Relaxed structures: Nb6Fe7

Hydrostatic pressure was applied to Nb6Fe7. The atoms and the lattice relaxed at each pressure.

Nb6Fe7 (R-3m), spin-polarized, relaxed in PBEsol:
{"group": "R-3m", "cell": {"a": 4.803, "c": 26.327}, "sites": [["Fe", "3a", 0, 0, 0], ["Fe", "18h", 0.0009, 0.5004, 0.4076], ["Nb", "6c", 0, 0, 0.1661], ["Nb", "6c", 0, 0, 0.3486], ["Nb", "6c", 0, 0, 0.4506]]}

Nb6Fe7 (R-3m), at 2 GPa, spin-polarized, relaxed in PBEsol:
{"group": "R-3m", "cell": {"a": 4.788, "c": 26.241}, "sites": [["Fe", "3a", 0, 0, 0], ["Fe", "18h", 0.0012, 0.5006, 0.4075], ["Nb", "6c", 0, 0, 0.1661], ["Nb", "6c", 0, 0, 0.3487], ["Nb", "6c", 0, 0, 0.4506]]}

Nb6Fe7 (R-3m), at 4 GPa, spin-polarized, relaxed in PBEsol:
{"group": "R-3m", "cell": {"a": 4.774, "c": 26.155}, "sites": [["Fe", "3a", 0, 0, 0], ["Fe", "18h", 0.0016, 0.5008, 0.4075], ["Nb", "6c", 0, 0, 0.1661], ["Nb", "6c", 0, 0, 0.3487], ["Nb", "6c", 0, 0, 0.4506]]}

Nb6Fe7 (R-3m), at 8 GPa, spin-polarized, relaxed in PBEsol:
{"group": "R-3m", "cell": {"a": 4.75, "c": 25.985}, "sites": [["Fe", "3a", 0, 0, 0], ["Fe", "18h", 0.0023, 0.5011, 0.4075], ["Nb", "6c", 0, 0, 0.166], ["Nb", "6c", 0, 0, 0.3488], ["Nb", "6c", 0, 0, 0.4505]]}
